Relaxed structures: Fm-3m Ag(100) on C2/m TaSb2(20-1)

16 cells of Ag(100) on 5 of TaSb2(20-1), with [012] along [132]; the film is strained by +0.5% and −0.9% in the plane and +0.2% along its normal. The learned potential PET-MAD placed the film on the substrate, for up to three pairs of terminations. DFT then relaxed up to 6 Å on each side of the interface, with the rest of the substrate held and the rest of the film rigid, and the same atoms of each slab alone.

The strained slab of Fm-3m Ag(100) alone (Ag96), relaxed in r2SCAN+rVV10:
96
Lattice="-5.5078 -7.2341 0 12.8515 -7.2341 0 0 0 24" pbc="T T F"
Ag 7.335 -11.979 6.914
Ag 4.581 -11.074 6.914
Ag 1.827 -10.17 6.914
Ag -0.926 -9.266 6.914
Ag 8.253 -9.266 6.914
Ag 5.499 -8.362 6.914
Ag 2.746 -7.457 6.914
Ag 11.925 -7.457 6.914
Ag -0.008 -6.553 6.914
Ag 9.171 -6.553 6.914
Ag -2.762 -5.649 6.914
Ag 6.417 -5.649 6.914
Ag 3.663 -4.745 6.914
Ag 0.91 -3.84 6.914
Ag -1.844 -2.936 6.914
Ag 1.827 -1.127 6.914
Ag 5.5 -12.884 8.928
Ag 9.171 -11.076 8.928
Ag 6.418 -10.171 8.928
Ag 3.664 -9.267 8.928
Ag 0.91 -8.363 8.928
Ag 10.09 -8.363 8.928
Ag -1.844 -7.459 8.928
Ag 7.336 -7.459 8.928
Ag -4.598 -6.554 8.928
Ag 4.582 -6.554 8.928
Ag 1.828 -5.65 8.928
Ag -0.926 -4.746 8.928
Ag 8.254 -4.746 8.928
Ag 5.5 -3.841 8.928
Ag 2.746 -2.937 8.928
Ag -0.008 -2.033 8.928
Ag 7.337 -11.98 10.979
Ag 4.583 -11.076 10.979
Ag 1.829 -10.172 10.979
Ag -0.925 -9.267 10.979
Ag 8.255 -9.267 10.979
Ag 5.501 -8.363 10.979
Ag 2.747 -7.459 10.979
Ag 11.926 -7.459 10.979
Ag -0.007 -6.555 10.979
Ag 9.172 -6.555 10.979
Ag -2.761 -5.65 10.979
Ag 6.419 -5.65 10.979
Ag 3.665 -4.746 10.979
Ag 0.911 -3.842 10.979
Ag -1.843 -2.938 10.979
Ag 1.829 -1.129 10.979
Ag 5.502 -12.884 13.021
Ag 9.174 -11.076 13.021
Ag 6.42 -10.172 13.021
Ag 3.666 -9.267 13.021
Ag 0.912 -8.363 13.021
Ag 10.091 -8.363 13.021
Ag -1.842 -7.459 13.021
Ag 7.338 -7.459 13.021
Ag -4.596 -6.555 13.021
Ag 4.584 -6.555 13.021
Ag 1.83 -5.65 13.021
Ag -0.924 -4.746 13.021
Ag 8.256 -4.746 13.021
Ag 5.502 -3.842 13.021
Ag 2.748 -2.938 13.021
Ag -0.006 -2.033 13.021
Ag 7.335 -11.982 15.073
Ag 4.581 -11.078 15.073
Ag 1.827 -10.173 15.073
Ag -0.927 -9.269 15.073
Ag 8.253 -9.269 15.073
Ag 5.499 -8.365 15.073
Ag 2.745 -7.46 15.073
Ag 11.925 -7.46 15.073
Ag -0.009 -6.556 15.073
Ag 9.171 -6.556 15.073
Ag -2.763 -5.652 15.073
Ag 6.417 -5.652 15.073
Ag 3.663 -4.748 15.073
Ag 0.909 -3.843 15.073
Ag -1.845 -2.939 15.073
Ag 1.827 -1.131 15.073
Ag 5.498 -12.885 17.086
Ag 9.17 -11.076 17.086
Ag 6.416 -10.172 17.086
Ag 3.663 -9.268 17.086
Ag 0.909 -8.363 17.086
Ag 10.088 -8.363 17.086
Ag -1.845 -7.459 17.086
Ag 7.334 -7.459 17.086
Ag -4.599 -6.555 17.086
Ag 4.58 -6.555 17.086
Ag 1.826 -5.651 17.086
Ag -0.927 -4.746 17.086
Ag 8.252 -4.746 17.086
Ag 5.498 -3.842 17.086
Ag 2.744 -2.938 17.086
Ag -0.009 -2.033 17.086
